Relaxed structures: SrSn3Ti4O12

Hydrostatic pressure was applied to SrSn3Ti4O12. The atoms and the lattice relaxed at each pressure.

SrSn3Ti4O12 (Amm2), at 4 GPa, relaxed in r2SCAN (VASP):
{"group": "Amm2", "cell": {"a": 7.703, "b": 7.66, "c": 8.361}, "sites": [["O", "4c", 0.2527, 0, 0.2075], ["O", "4c", 0.2556, 0, 0.6892], ["O", "4d", 0, 0.2294, 0.7061], ["O", "4e", 0.5, 0.2476, 0.6951], ["O", "8f", 0.2411, 0.2335, 0.9582], ["Sn", "2a", 0, 0, 0.5317], ["Sn", "2b", 0.5, 0, 0.0354], ["Sn", "2b", 0.5, 0, 0.5366], ["Sr", "2a", 0, 0, 0.0002], ["Ti", "8f", 0.249, 0.2479, 0.2495]]}

SrSn3Ti4O12 (Amm2), at 4 GPa, relaxed in PBEsol (VASP):
{"group": "Amm2", "cell": {"a": 7.689, "b": 7.652, "c": 8.173}, "sites": [["O", "4c", 0.2506, 0, 0.2108], ["O", "4c", 0.2551, 0, 0.69], ["O", "4d", 0, 0.2304, 0.7077], ["O", "4e", 0.5, 0.248, 0.6971], ["O", "8f", 0.2428, 0.2334, 0.962], ["Sn", "2a", 0, 0, 0.5258], ["Sn", "2b", 0.5, 0, 0.0288], ["Sn", "2b", 0.5, 0, 0.5302], ["Sr", "2a", 0, 0, 0.9981], ["Ti", "8f", 0.2492, 0.248, 0.247]]}

SrSn3Ti4O12 (Amm2), at 8 GPa, relaxed in r2SCAN (VASP):
{"group": "Amm2", "cell": {"a": 7.692, "b": 7.654, "c": 8.078}, "sites": [["O", "4c", 0.2507, 0, 0.2091], ["O", "4c", 0.257, 0, 0.6912], ["O", "4d", 0, 0.2262, 0.7089], ["O", "4e", 0.5, 0.2492, 0.6963], ["O", "8f", 0.2419, 0.235, 0.9638], ["Sn", "2a", 0, 0, 0.5257], ["Sn", "2b", 0.5, 0, 0.0293], ["Sn", "2b", 0.5, 0, 0.5315], ["Sr", "2a", 0, 0, 0.9937], ["Ti", "8f", 0.2492, 0.2475, 0.246]]}

SrSn3Ti4O12 (Amm2), at 8 GPa, relaxed in PBEsol (VASP):
{"group": "Amm2", "cell": {"a": 7.668, "b": 7.63, "c": 7.961}, "sites": [["O", "4c", 0.2473, 0, 0.2143], ["O", "4c", 0.2573, 0, 0.6904], ["O", "4d", 0, 0.2268, 0.7103], ["O", "4e", 0.5, 0.25, 0.6986], ["O", "8f", 0.2436, 0.2328, 0.9665], ["Sn", "2a", 0, 0, 0.5201], ["Sn", "2b", 0.5, 0, 0.0224], ["Sn", "2b", 0.5, 0, 0.5247], ["Sr", "2a", 0, 0, 0.9931], ["Ti", "8f", 0.2494, 0.2479, 0.2442]]}

SrSn3Ti4O12 (Amm2), at 12 GPa, relaxed in r2SCAN (VASP):
{"group": "Amm2", "cell": {"a": 7.661, "b": 7.626, "c": 7.939}, "sites": [["O", "4c", 0.2488, 0, 0.211], ["O", "4c", 0.2583, 0, 0.6915], ["O", "4d", 0, 0.2241, 0.7104], ["O", "4e", 0.5, 0.2497, 0.1969], ["O", "8f", 0.2424, 0.2347, 0.9668], ["Sn", "2a", 0, 0, 0.5221], ["Sn", "2b", 0.5, 0, 0.0252], ["Sn", "2b", 0.5, 0, 0.528], ["Sr", "2a", 0, 0, 0.9911], ["Ti", "8f", 0.2494, 0.2475, 0.2443]]}

SrSn3Ti4O12 (Amm2), at 12 GPa, relaxed in PBEsol (VASP):
{"group": "Amm2", "cell": {"a": 7.635, "b": 7.592, "c": 7.843}, "sites": [["O", "4c", 0.2439, 0, 0.2184], ["O", "4c", 0.2593, 0, 0.6892], ["O", "4d", 0, 0.2239, 0.7118], ["O", "4e", 0.5, 0.2484, 0.1997], ["O", "8f", 0.2444, 0.2306, 0.9691], ["Sn", "2a", 0, 0, 0.5162], ["Sn", "2b", 0.5, 0, 0.0173], ["Sn", "2b", 0.5, 0, 0.5202], ["Sr", "2a", 0, 0, 0.9913], ["Ti", "8f", 0.2495, 0.248, 0.2427]]}

SrSn3Ti4O12 (Amm2), at 16 GPa, relaxed in r2SCAN (VASP):
{"group": "Amm2", "cell": {"a": 7.626, "b": 7.591, "c": 7.845}, "sites": [["O", "4c", 0.2473, 0, 0.2132], ["O", "4c", 0.2593, 0, 0.691], ["O", "4d", 0, 0.2224, 0.7114], ["O", "4e", 0.5, 0.2492, 0.1974], ["O", "8f", 0.2428, 0.2338, 0.9689], ["Sn", "2a", 0, 0, 0.5191], ["Sn", "2b", 0.5, 0, 0.0219], ["Sn", "2b", 0.5, 0, 0.5248], ["Sr", "2a", 0, 0, 0.9901], ["Ti", "8f", 0.2495, 0.2476, 0.2432]]}

SrSn3Ti4O12 (Amm2), at 16 GPa, relaxed in PBEsol (VASP):
{"group": "Amm2", "cell": {"a": 7.609, "b": 7.55, "c": 7.75}, "sites": [["O", "4c", 0.2417, 0, 0.2243], ["O", "4c", 0.2594, 0, 0.6862], ["O", "4d", 0, 0.2228, 0.7127], ["O", "4e", 0.5, 0.2486, 0.2012], ["O", "8f", 0.2453, 0.2267, 0.9709], ["Sn", "2a", 0, 0, 0.5127], ["Sn", "2b", 0.5, 0, 0.0127], ["Sn", "2b", 0.5, 0, 0.5159], ["Sr", "2a", 0, 0, 0.9908], ["Ti", "8f", 0.2496, 0.2483, 0.2415]]}
